Relaxed surfaces of CaPt2AlSi (P4/nmm)

Miller indices refer to the conventional cell with roughly a = 4.2 Å, c = 10.4 Å. A slab's termination, or an adsorbate's site, needn't be the most stable one. Unless it was free, the lattice is the bulk crystal's, which may come from another functional.

A (101) slab (6 Al, 6 Ca, 12 Pt and 6 Si atoms), relaxed in r2SCAN:
30
Lattice="4.1465 0 0 0 11.2124 0 0 0 26.5359" pbc="T T F"
Ca 3.11 6.45 7.72
Al 3.11 3.043 8.518
Pt 1.037 8.605 8.794
Si 3.11 9.721 8.814
Pt 1.037 4.376 8.925
Pt 3.11 0.784 9.726
Si 1.037 6.52 9.969
Al 1.037 2.154 10.253
Pt 3.11 7.705 10.527
Ca 1.037 10.166 11.335
Ca 3.11 4.601 11.351
Al 3.11 1.369 12.218
Pt 1.037 7.019 12.378
Pt 1.037 2.688 12.783
Si 3.11 8.311 12.877
Si 1.037 4.914 13.659
Pt 3.11 10.537 13.753
Pt 3.11 6.206 14.158
Al 1.037 0.643 14.318
Ca 3.11 3.059 15.201
Ca 1.037 8.623 15.185
Pt 1.037 5.519 16.009
Al 3.11 11.071 16.283
Si 3.11 6.704 16.567
Pt 1.037 1.228 16.81
Pt 3.11 8.849 17.611
Si 1.037 3.503 17.722
Pt 3.11 4.62 17.742
Al 1.037 10.181 18.017
Ca 1.037 6.775 18.816

A (101) slab (6 Al, 6 Ca, 12 Pt and 6 Si atoms), relaxed in r2SCAN with the first 10 atoms held:
30
Lattice="4.1465 0 0 0 11.2124 0 0 0 25.6353" pbc="T T F"
Ca 1.037 0.451 11.363
Ca 3.11 6.162 11.404
Al 3.11 2.923 12.347
Pt 1.037 8.529 12.347
Si 3.11 9.759 12.836
Pt 1.037 4.297 12.893
Pt 3.11 0.782 13.726
Si 1.037 6.532 13.783
Al 1.037 2.156 14.273
Pt 3.11 7.762 14.273
Ca 3.11 7.863 7.713
Ca 1.037 1.955 7.75
Al 3.11 4.562 8.529
Pt 1.037 10.121 8.726
Si 3.11 0.008 8.909
Pt 1.037 5.859 8.925
Pt 3.11 2.331 9.78
Si 1.037 8.004 9.941
Al 1.037 3.731 10.419
Pt 3.11 9.231 10.474
Ca 1.037 10.101 15.189
Ca 3.11 4.62 15.259
Al 3.11 1.419 16.205
Pt 1.037 7.078 16.157
Pt 1.037 2.764 16.721
Si 3.11 8.179 16.739
Pt 3.11 10.472 17.447
Si 1.037 4.954 17.752
Pt 3.11 6.027 17.756
Al 1.037 0.558 17.909

A (100) slab (6 Al, 6 Ca, 12 Pt and 6 Si atoms), relaxed in r2SCAN:
30
Lattice="4.1465 0 0 0 10.4175 0 0 0 25.3862" pbc="T T F"
Si 3.11 9.287 7.422
Ca 3.11 2.297 7.552
Al 1.037 5.442 7.563
Pt 3.11 6.851 7.556
Pt 1.037 10.313 7.799
Pt 1.037 3.72 9.405
Al 3.11 5.208 9.485
Ca 1.037 7.899 9.593
Si 1.037 1.338 9.684
Pt 3.11 0.014 9.75
Ca 3.11 2.627 11.646
Al 1.037 5.156 11.573
Pt 3.11 6.602 11.63
Si 3.11 8.992 11.714
Pt 1.037 10.383 11.717
Pt 3.11 0.034 13.669
Si 1.037 1.426 13.672
Ca 1.037 7.79 13.74
Pt 1.037 3.816 13.756
Al 3.11 5.262 13.813
Pt 1.037 10.403 15.636
Si 3.11 9.08 15.702
Ca 3.11 2.519 15.794
Al 1.037 5.21 15.901
Pt 3.11 6.698 15.981
Pt 3.11 0.104 17.587
Pt 1.037 3.566 17.83
Al 3.11 4.975 17.823
Ca 1.037 8.12 17.834
Si 1.037 1.131 17.964

A (112) slab (10 Al, 10 Ca, 20 Pt and 10 Si atoms), relaxed in r2SCAN:
50
Lattice="5.864 0 0 0 11.9546 0 0 0 26.4961" pbc="T T F"
Si 0 10.983 7.629
Pt 0 5.248 7.854
Ca 2.932 0.054 8.052
Al 1.405 3.219 8.104
Al 4.459 3.219 8.104
Ca 2.932 6.359 8.118
Pt 1.426 9.256 8.361
Pt 4.438 9.256 8.361
Pt 0 1.181 8.511
Si 0 7.38 8.843
Pt 2.932 3.754 10.01
Si 2.932 9.559 10.184
Al 1.448 1.697 10.56
Al 4.416 1.697 10.56
Ca 0 4.763 10.701
Ca 0 10.635 10.743
Pt 1.473 7.647 10.799
Pt 4.391 7.647 10.799
Si 2.932 5.754 11.318
Pt 2.932 11.698 11.254
Pt 0 2.211 12.601
Si 0 8.119 12.713
Al 1.446 0.224 13.248
Al 4.418 0.224 13.248
Ca 2.932 3.208 13.166
Pt 1.469 6.202 13.248
Pt 4.395 6.202 13.248
Ca 2.932 9.196 13.33
Si 0 4.285 13.783
Pt 0 10.193 13.895
Pt 2.932 0.705 15.242
Si 2.932 6.649 15.178
Pt 1.473 4.757 15.697
Pt 4.391 4.757 15.697
Ca 0 1.769 15.753
Ca 0 7.641 15.795
Al 1.448 10.707 15.936
Al 4.416 10.707 15.936
Si 2.932 2.844 16.312
Pt 2.932 8.649 16.486
Si 0 5.023 17.653
Pt 0 11.222 17.985
Pt 1.426 3.147 18.135
Pt 4.438 3.147 18.135
Ca 2.932 0.395 18.444
Ca 2.932 6.044 18.378
Al 1.405 9.185 18.392
Al 4.459 9.185 18.392
Pt 0 7.155 18.642
Si 0 1.42 18.868

A (103) slab (8 Al, 8 Ca, 16 Pt and 8 Si atoms), relaxed in r2SCAN:
40
Lattice="4.1465 0 0 0 16.2254 0 0 0 24.3379" pbc="T T F"
Al 3.11 5.689 7.667
Pt 3.11 3.183 7.822
Si 1.037 11.403 7.879
Pt 1.037 13.825 7.933
Ca 1.037 0.804 8.095
Ca 3.11 8.98 8.183
Si 3.11 14.685 8.548
Pt 1.037 6.617 8.662
Al 1.037 4.096 8.797
Pt 3.11 12.131 8.853
Al 3.11 2.553 10.186
Pt 1.037 10.626 10.216
Pt 3.11 0.041 10.364
Si 1.037 8.186 10.449
Ca 1.037 13.891 10.843
Ca 3.11 5.864 10.916
Si 3.11 11.492 11.19
Pt 1.037 3.533 11.279
Pt 3.11 9.019 11.45
Al 1.037 0.961 11.505
Al 3.11 15.595 12.833
Pt 1.037 7.538 12.888
Si 1.037 5.064 13.148
Pt 3.11 13.023 13.059
Ca 1.037 10.692 13.422
Ca 3.11 2.665 13.495
Si 3.11 8.37 13.889
Pt 1.037 0.289 13.974
Pt 3.11 5.931 14.122
Al 1.037 14.003 14.152
Pt 1.037 4.425 15.484
Al 3.11 12.46 15.541
Pt 3.11 9.939 15.676
Si 1.037 1.871 15.789
Ca 1.037 7.576 16.155
Ca 3.11 15.752 16.242
Pt 3.11 2.731 16.405
Si 3.11 5.153 16.459
Pt 1.037 13.373 16.515
Al 1.037 10.867 16.671

A (102) slab (8 Al, 8 Ca, 16 Pt and 8 Si atoms), relaxed in r2SCAN with the first 14 atoms held:
40
Lattice="4.1465 0 0 0 13.3153 0 0 0 27.9963" pbc="T T F"
Pt 1.037 2.004 11.675
Ca 1.037 9.498 12.341
Pt 1.037 6.214 12.376
Al 1.037 12.871 12.376
Si 1.037 3.886 13.173
Si 3.11 7.25 13.201
Ca 3.11 1.638 14.033
Pt 3.11 4.922 13.998
Al 3.11 11.58 13.998
Pt 3.11 9.132 14.699
Pt 1.037 12.737 14.919
Pt 1.037 3.631 15.62
Ca 1.037 6.916 15.585
Al 1.037 10.289 15.62
Al 3.11 3.544 7.646
Ca 3.11 6.972 7.761
Pt 3.11 1.122 8.333
Pt 1.037 4.66 8.386
Al 1.037 2.2 9.118
Ca 1.037 12.094 9.051
Pt 1.037 8.811 9.366
Si 1.037 6.447 9.934
Si 3.11 9.815 9.853
Al 3.11 0.848 10.77
Ca 3.11 4.229 10.841
Pt 3.11 7.444 10.784
Pt 3.11 11.707 11.398
Si 1.037 1.314 16.387
Si 3.11 4.703 16.469
Pt 3.11 2.372 17.212
Ca 3.11 12.339 17.241
Al 3.11 8.986 17.266
Pt 3.11 6.545 17.978
Pt 1.037 10.107 18.135
Pt 1.037 1.078 18.794
Al 1.037 7.677 18.768
Ca 1.037 4.313 18.857
Si 3.11 1.952 19.629
Si 1.037 11.899 19.729
Pt 3.11 12.923 20.034

A (201) slab (12 Al, 12 Ca, 24 Pt and 12 Si atoms), relaxed in r2SCAN:
60
Lattice="4.1465 0 0 0 21.2437 0 0 0 27.2202" pbc="T T F"
Al 3.11 5.047 7.76
Pt 1.037 6.421 7.987
Si 1.037 8.861 8.224
Ca 3.11 18.488 8.16
Si 3.11 0.63 8.685
Pt 3.11 9.799 8.782
Pt 1.037 20.791 8.866
Ca 1.037 12.24 8.955
Pt 3.11 3.004 9.244
Al 3.11 15.295 9.444
Al 1.037 4.438 9.536
Pt 1.037 16.691 9.66
Ca 3.11 7.127 10.135
Si 1.037 18.956 10.383
Pt 1.037 9.59 10.719
Pt 3.11 20.233 10.732
Si 3.11 10.906 10.89
Pt 3.11 13.295 11.024
Ca 1.037 1.53 11.126
Al 1.037 14.734 11.375
Al 3.11 4.062 11.58
Pt 1.037 5.468 11.871
Ca 3.11 17.294 12.031
Si 1.037 7.801 12.385
Pt 3.11 9.173 12.637
Pt 1.037 19.848 12.661
Si 3.11 21.233 12.942
Ca 1.037 11.781 13.057
Pt 3.11 2.33 13.44
Al 3.11 14.266 13.439
Al 1.037 3.74 13.781
Pt 1.037 15.676 13.781
Ca 3.11 6.225 14.163
Si 1.037 18.017 14.278
Pt 1.037 8.833 14.583
Pt 3.11 19.402 14.559
Si 3.11 10.205 14.835
Ca 1.037 0.712 15.189
Pt 3.11 12.539 15.349
Al 1.037 13.945 15.64
Al 3.11 3.273 15.845
Ca 3.11 16.476 16.094
Pt 1.037 4.711 16.196
Si 1.037 7.1 16.331
Pt 3.11 8.417 16.501
Pt 1.037 19.017 16.488
Si 3.11 20.294 16.837
Ca 1.037 10.879 17.085
Pt 3.11 1.315 17.561
Al 3.11 13.568 17.684
Al 1.037 2.711 17.776
Pt 1.037 15.002 17.977
Ca 3.11 5.766 18.266
Pt 1.037 8.207 18.438
Pt 3.11 18.459 18.354
Si 1.037 17.377 18.535
Si 3.11 9.145 18.996
Ca 1.037 20.762 19.061
Pt 3.11 11.585 19.234
Al 1.037 12.959 19.46

A (104) slab (10 Al, 10 Ca, 20 Pt and 10 Si atoms), relaxed in r2SCAN with the first 16 atoms held:
50
Lattice="4.1465 0 0 0 19.5862 0 0 0 26.2156" pbc="T T F"
Pt 1.037 18.754 11.118
Pt 3.11 11.914 11.921
Ca 1.037 9.53 12.023
Pt 3.11 4.663 12.071
Si 3.11 7.123 12.089
Al 3.11 14.456 12.071
Si 1.037 0.447 13.155
Pt 1.037 2.907 13.173
Al 1.037 12.701 13.173
Ca 3.11 17.627 13.221
Pt 1.037 15.243 13.323
Pt 3.11 8.403 14.126
Ca 1.037 6.018 14.228
Pt 3.11 1.152 14.276
Si 3.11 3.612 14.295
Al 3.11 10.945 14.276
Pt 3.11 18.986 7.669
Al 3.11 1.902 7.807
Ca 1.037 16.679 7.775
Al 1.037 0.188 8.767
Ca 3.11 5.064 8.782
Si 1.037 7.496 8.801
Pt 1.037 2.7 8.915
Pt 1.037 9.885 9.144
Si 3.11 10.673 9.848
Ca 1.037 13.062 9.815
Pt 3.11 15.505 9.781
Pt 3.11 8.081 9.855
Al 3.11 18.006 9.904
Si 1.037 3.947 10.935
Pt 1.037 6.4 11.002
Al 1.037 16.198 10.971
Ca 3.11 1.578 11.062
Al 1.037 9.188 15.347
Ca 3.11 14.087 15.378
Si 1.037 16.53 15.352
Pt 1.037 18.957 15.39
Pt 1.037 11.693 15.535
Pt 3.11 4.909 16.305
Si 3.11 0.074 16.44
Ca 1.037 2.513 16.429
Al 3.11 7.44 16.496
Pt 3.11 17.229 16.464
Al 1.037 5.692 17.421
Pt 1.037 8.202 17.586
Si 1.037 12.987 17.558
Pt 1.037 15.531 17.553
Ca 3.11 10.598 17.671
Pt 3.11 13.74 18.286
Si 3.11 16.118 18.598
